Relaxed structures from a DFT study of CH3 adsorbed on bare W(110)

They can include metastable forms and reference structures, such as a clean host or a free molecule. Learned potentials proposed many of the starting structures, and made any amorphous part.

A slab (CH3W64), relaxed in r2SCAN+rVV10 with the first 32 atoms held:
68
Lattice="10.9511 0 0 -3.6504 10.3248 0 0 0 24" pbc="T T F"
W 0.913 1.291 5
W 3.65 1.291 5
W 6.388 1.291 5
W 9.126 1.291 5
W 0 3.872 5
W 2.738 3.872 5
W 5.476 3.872 5
W 8.213 3.872 5
W -0.913 6.453 5
W 1.825 6.453 5
W 4.563 6.453 5
W 7.301 6.453 5
W -1.825 9.034 5
W 0.913 9.034 5
W 3.65 9.034 5
W 6.388 9.034 5
W 0 0 7.235
W 2.738 0 7.235
W 5.476 0 7.235
W 8.213 0 7.235
W -0.913 2.581 7.235
W 1.825 2.581 7.235
W 4.563 2.581 7.235
W 7.301 2.581 7.235
W -1.825 5.162 7.235
W 0.913 5.162 7.235
W 3.65 5.162 7.235
W 6.388 5.162 7.235
W -2.738 7.744 7.235
W 0 7.744 7.235
W 2.738 7.744 7.235
W 5.476 7.744 7.235
W 0.912 1.291 9.481
W 3.651 1.291 9.481
W 6.39 1.293 9.475
W 9.126 1.291 9.478
W -0.001 3.871 9.478
W 2.729 3.87 9.472
W 5.471 3.875 9.484
W 8.213 3.872 9.474
W 1.825 6.449 9.48
W -0.914 6.451 9.474
W 4.564 6.452 9.485
W 7.295 6.457 9.484
W -1.826 9.034 9.481
W 0.911 9.035 9.475
W 3.654 9.036 9.481
W 6.387 9.043 9.472
W 2.729 0.006 11.642
W 5.471 0.006 11.643
W 1.831 2.595 11.638
W 4.571 2.575 11.635
W 7.296 2.583 11.639
W 10.036 2.583 11.636
W 0.927 5.175 11.643
W 9.123 5.166 11.639
W -2.73 7.738 11.635
W -0.007 7.745 11.643
W 2.689 7.778 11.634
W 4.556 10.306 11.643
W 7.29 10.315 11.638
W 6.411 5.145 11.661
W 3.646 5.184 11.676
W 5.453 7.739 11.677
C 5.179 6.014 13.362
H 4.211 5.62 13.772
H 5.227 7.06 13.773
H 5.967 5.458 13.916

A slab (CH3W64), relaxed in rev-vdW-DF2 with the first 32 atoms held:
68
Lattice="10.9873 0 0 -3.6624 10.3589 0 0 0 24.0792" pbc="T T F"
W 0.916 1.295 5.016
W 3.662 1.295 5.016
W 6.409 1.295 5.016
W 9.156 1.295 5.016
W 0 3.885 5.016
W 2.747 3.885 5.016
W 5.494 3.885 5.016
W 8.24 3.885 5.016
W -0.916 6.474 5.016
W 1.831 6.474 5.016
W 4.578 6.474 5.016
W 7.325 6.474 5.016
W -1.831 9.064 5.016
W 0.916 9.064 5.016
W 3.662 9.064 5.016
W 6.409 9.064 5.016
W 0 0 7.259
W 2.747 0 7.259
W 5.494 0 7.259
W 8.24 0 7.259
W -0.916 2.59 7.259
W 1.831 2.59 7.259
W 4.578 2.59 7.259
W 7.325 2.59 7.259
W -1.831 5.179 7.259
W 0.916 5.179 7.259
W 3.662 5.179 7.259
W 6.409 5.179 7.259
W -2.747 7.77 7.259
W 0 7.77 7.259
W 2.747 7.77 7.259
W 5.494 7.77 7.259
W 0.916 1.295 9.509
W 3.663 1.296 9.507
W 6.411 1.296 9.502
W 9.156 1.296 9.505
W -0.001 3.885 9.505
W 2.738 3.883 9.499
W 5.488 3.889 9.511
W 8.24 3.885 9.502
W -0.917 6.472 9.502
W 1.831 6.47 9.507
W 4.579 6.474 9.51
W 7.319 6.478 9.511
W -1.832 9.063 9.507
W 0.913 9.066 9.503
W 3.667 9.065 9.507
W 6.408 9.074 9.499
W 2.739 0.005 11.675
W 5.489 0.006 11.676
W 1.836 2.603 11.671
W 4.583 2.583 11.666
W 7.32 2.591 11.671
W 10.069 2.592 11.668
W -1.834 5.184 11.671
W 0.932 5.192 11.675
W 3.659 5.205 11.707
W 6.438 5.159 11.691
W -2.739 7.767 11.666
W -0.007 7.771 11.675
W 2.698 7.804 11.665
W 5.469 7.764 11.707
W 4.572 10.34 11.675
W 7.314 10.35 11.671
C 5.21 6.028 13.399
H 4.231 5.632 13.807
H 5.258 7.084 13.806
H 5.998 5.471 13.967

A slab (CH3W64), relaxed in vdW-DF2 with the first 32 atoms held:
68
Lattice="11.2424 0 0 -3.7475 10.5994 0 0 0 24.6384" pbc="T T F"
W 0.937 1.325 5.133
W 3.747 1.325 5.133
W 6.558 1.325 5.133
W 9.369 1.325 5.133
W 0 3.975 5.133
W 2.811 3.975 5.133
W 5.622 3.975 5.133
W 8.431 3.975 5.133
W -0.937 6.625 5.133
W 1.873 6.625 5.133
W 4.684 6.625 5.133
W 7.495 6.625 5.133
W -1.874 9.274 5.133
W 0.937 9.274 5.133
W 3.747 9.274 5.133
W 6.558 9.274 5.133
W 0 0 7.427
W 2.811 0 7.427
W 5.622 0 7.427
W 8.431 0 7.427
W -0.937 2.65 7.427
W 1.873 2.65 7.427
W 4.684 2.65 7.427
W 7.495 2.65 7.427
W -1.874 5.299 7.427
W 0.937 5.299 7.427
W 3.747 5.299 7.427
W 6.558 5.299 7.427
W -2.811 7.95 7.427
W 0 7.95 7.427
W 2.811 7.95 7.427
W 5.622 7.95 7.427
W 0.937 1.324 9.733
W 3.748 1.325 9.73
W 6.56 1.327 9.726
W 9.369 1.326 9.729
W -0.001 3.974 9.729
W 2.802 3.974 9.727
W 5.618 3.979 9.736
W 8.43 3.976 9.726
W -0.938 6.622 9.726
W 1.874 6.62 9.73
W 4.686 6.623 9.739
W 7.49 6.626 9.735
W -1.874 9.274 9.73
W 0.935 9.276 9.726
W 3.752 9.276 9.73
W 6.555 9.282 9.727
W 4.686 2.636 11.938
W 1.876 2.658 11.948
W 7.484 2.655 11.944
W 10.3 2.654 11.943
W 0.954 5.31 11.949
W 9.36 5.308 11.944
W -2.799 7.952 11.937
W -0.005 7.95 11.95
W 2.766 7.982 11.939
W 4.681 10.58 11.949
W 7.489 10.595 11.947
W 2.803 0.005 11.952
W 5.619 0.004 11.95
W 3.733 5.319 11.978
W 6.579 5.283 11.975
W 5.598 7.956 11.98
C 5.392 6.12 13.819
H 4.415 5.735 14.179
H 5.424 7.17 14.181
H 6.154 5.583 14.406

A slab (CH3W64), relaxed in RPBE with the first 32 atoms held:
68
Lattice="11.0749 0 0 -3.6916 10.4415 0 0 0 24.2712" pbc="T T F"
W 0.923 1.306 5.057
W 3.691 1.306 5.057
W 6.46 1.306 5.057
W 9.229 1.306 5.057
W 0 3.916 5.057
W 2.769 3.916 5.057
W 5.538 3.916 5.057
W 8.306 3.916 5.057
W -0.923 6.526 5.057
W 1.846 6.526 5.057
W 4.615 6.526 5.057
W 7.383 6.526 5.057
W -1.846 9.136 5.057
W 0.923 9.136 5.057
W 3.691 9.136 5.057
W 6.46 9.136 5.057
W 0 0 7.317
W 2.769 0 7.317
W 5.538 0 7.317
W 8.306 0 7.317
W -0.923 2.61 7.317
W 1.846 2.61 7.317
W 4.615 2.61 7.317
W 7.384 2.61 7.317
W -1.846 5.22 7.317
W 0.923 5.22 7.317
W 3.691 5.22 7.317
W 6.46 5.22 7.317
W -2.769 7.831 7.317
W 0 7.831 7.317
W 2.769 7.831 7.317
W 5.538 7.831 7.317
W 0.923 1.305 9.587
W 3.692 1.306 9.586
W 6.462 1.307 9.581
W 9.229 1.306 9.584
W -0.001 3.916 9.584
W 2.76 3.913 9.578
W 5.532 3.92 9.591
W 8.305 3.916 9.582
W -0.924 6.524 9.581
W 1.846 6.521 9.586
W 4.616 6.525 9.59
W 7.378 6.529 9.591
W -1.846 9.136 9.586
W 0.921 9.138 9.581
W 3.696 9.137 9.586
W 6.459 9.145 9.578
W 2.761 0.005 11.767
W 5.533 0.005 11.768
W 1.851 2.623 11.762
W 4.62 2.603 11.759
W 7.377 2.613 11.763
W 10.149 2.612 11.76
W 0.94 5.234 11.767
W 3.69 5.245 11.802
W 6.482 5.205 11.791
W 9.225 5.226 11.763
W -2.76 7.828 11.759
W -0.006 7.833 11.768
W 5.514 7.825 11.802
W 2.722 7.864 11.759
W 4.608 10.421 11.767
W 7.373 10.432 11.762
C 5.253 6.074 13.533
H 4.271 5.683 13.931
H 5.295 7.13 13.931
H 6.035 5.522 14.106
